Relaxed structures from a DFT study of the reaction BH3(g) + H* → BH2* + H2(g) (exchange with a surface group; the two bonds swap partners) at a surface Ge atom next to Si on H-covered Si(001)-2×1

They can include metastable forms and reference structures, such as a clean host or a free molecule. Learned potentials proposed many of the starting structures, and made any amorphous part.

A slab (BGeH49Si111), relaxed in r2SCAN+rVV10 with the first 64 atoms held:
162
Lattice="15.3748 0 0 0 15.3748 0 0 0 25" pbc="T T F"
H 1.922 0.789 6
H 5.766 0.789 6
H 9.609 0.789 6
H 13.453 0.789 6
H 1.922 3.055 6
H 5.766 3.055 6
H 9.609 3.055 6
H 13.453 3.055 6
H 1.922 4.633 6
H 5.766 4.633 6
H 9.609 4.633 6
H 13.453 4.633 6
H 1.922 6.899 6
H 5.766 6.899 6
H 9.609 6.899 6
H 13.453 6.899 6
H 1.922 8.476 6
H 5.766 8.476 6
H 9.609 8.476 6
H 13.453 8.476 6
H 1.922 10.742 6
H 5.766 10.742 6
H 9.609 10.742 6
H 13.453 10.742 6
H 1.922 12.32 6
H 5.766 12.32 6
H 9.609 12.32 6
H 13.453 12.32 6
H 1.922 14.586 6
H 5.766 14.586 6
H 9.609 14.586 6
H 13.453 14.586 6
Si 1.922 1.922 6.968
Si 5.766 1.922 6.968
Si 9.609 1.922 6.968
Si 13.453 1.922 6.968
Si 1.922 5.766 6.968
Si 5.766 5.766 6.968
Si 9.609 5.766 6.968
Si 13.453 5.766 6.968
Si 1.922 9.609 6.968
Si 5.766 9.609 6.968
Si 9.609 9.609 6.968
Si 13.453 9.609 6.968
Si 1.922 13.453 6.968
Si 5.766 13.453 6.968
Si 9.609 13.453 6.968
Si 13.453 13.453 6.968
Si 0 1.922 8.327
Si 3.844 1.922 8.327
Si 7.687 1.922 8.327
Si 11.531 1.922 8.327
Si 0 5.766 8.327
Si 3.844 5.766 8.327
Si 7.687 5.766 8.327
Si 11.531 5.766 8.327
Si 0 9.609 8.327
Si 3.844 9.609 8.327
Si 7.687 9.609 8.327
Si 11.531 9.609 8.327
Si 0 13.453 8.327
Si 3.844 13.453 8.327
Si 7.687 13.453 8.327
Si 11.531 13.453 8.327
Si 3.875 0.002 9.68
Si 7.655 0.001 9.68
Si 11.573 0.002 9.676
Si 15.345 0 9.683
Si 3.879 3.844 9.682
Si 7.658 3.844 9.683
Si 11.575 3.84 9.675
Si 15.35 3.842 9.68
Si 3.875 7.689 9.685
Si 7.654 7.689 9.688
Si 11.555 7.694 9.693
Si 15.34 7.688 9.685
Si 3.872 11.531 9.683
Si 7.655 11.528 9.69
Si 11.547 11.522 9.697
Si 15.338 11.531 9.684
Si 9.619 0.001 10.939
Si 9.623 3.833 10.941
Si 1.924 0 10.958
Si 1.927 3.845 10.959
Si 1.92 7.689 10.959
Si 9.599 7.696 10.98
Si 1.918 11.531 10.958
Si 9.592 11.496 10.995
Si 5.762 0.007 11.117
Si 13.458 -0.001 11.123
Si 5.767 3.848 11.122
Si 13.463 3.837 11.116
Si 5.765 7.699 11.129
Si 13.45 7.691 11.127
Si 5.76 11.533 11.123
Si 13.447 11.531 11.124
Si 9.623 13.458 12.25
Si 1.926 1.923 12.273
Si 9.617 1.916 12.263
Si 1.929 5.767 12.275
Si 9.634 5.75 12.251
Si 1.917 9.611 12.276
Si 1.924 13.453 12.274
Si 9.571 9.58 12.368
Si 5.766 1.926 12.523
Si 13.46 1.921 12.523
Si 5.755 5.773 12.52
Si 13.469 5.757 12.511
Si 5.757 9.62 12.538
Si 13.449 9.615 12.532
Si 5.758 13.462 12.512
Si 13.457 13.454 12.525
Si 7.81 5.732 13.706
Si 11.447 5.745 13.748
Si 7.803 13.501 13.714
Si 0.113 1.922 13.766
Si 3.737 1.923 13.767
Si 7.802 1.925 13.753
Si 11.428 1.916 13.758
Si 0.114 5.763 13.763
Si 3.735 5.771 13.777
Si 0.105 9.612 13.769
Si 3.726 9.61 13.773
Si 11.427 9.61 13.797
Si 0.112 13.454 13.767
Si 3.736 13.454 13.768
Si 11.425 13.456 13.758
Si 7.726 9.656 13.875
Si 0.72 0.001 14.986
Si 3.129 0.001 14.986
Si 8.409 0.013 14.973
Si 10.815 0 14.981
Si 0.72 3.844 14.986
Si 3.129 3.844 14.989
Si 8.414 3.84 14.967
Si 10.822 3.836 14.977
Si 0.709 7.687 14.984
Si 3.116 7.691 14.995
Si 10.915 7.654 15.004
Si 0.718 11.533 14.989
Si 3.127 11.533 14.991
Si 10.809 11.548 14.994
Si 8.399 11.633 14.984
Ge 8.493 7.497 15.138
H 6.113 8.632 15.869
B 7.293 8.8 15.988
H 0.184 0.002 16.38
H 3.664 0.002 16.38
H 11.35 0 16.375
H 0.183 3.845 16.379
H 3.663 3.841 16.383
H 11.354 3.84 16.372
H 7.868 3.86 16.356
H 11.496 7.63 16.378
H 0.168 7.682 16.375
H 3.635 7.689 16.393
H 0.18 11.536 16.382
H 3.663 11.534 16.384
H 11.336 11.572 16.391
H 7.88 11.793 16.367
H 7.86 15.367 16.361
H 7.747 9.542 16.798
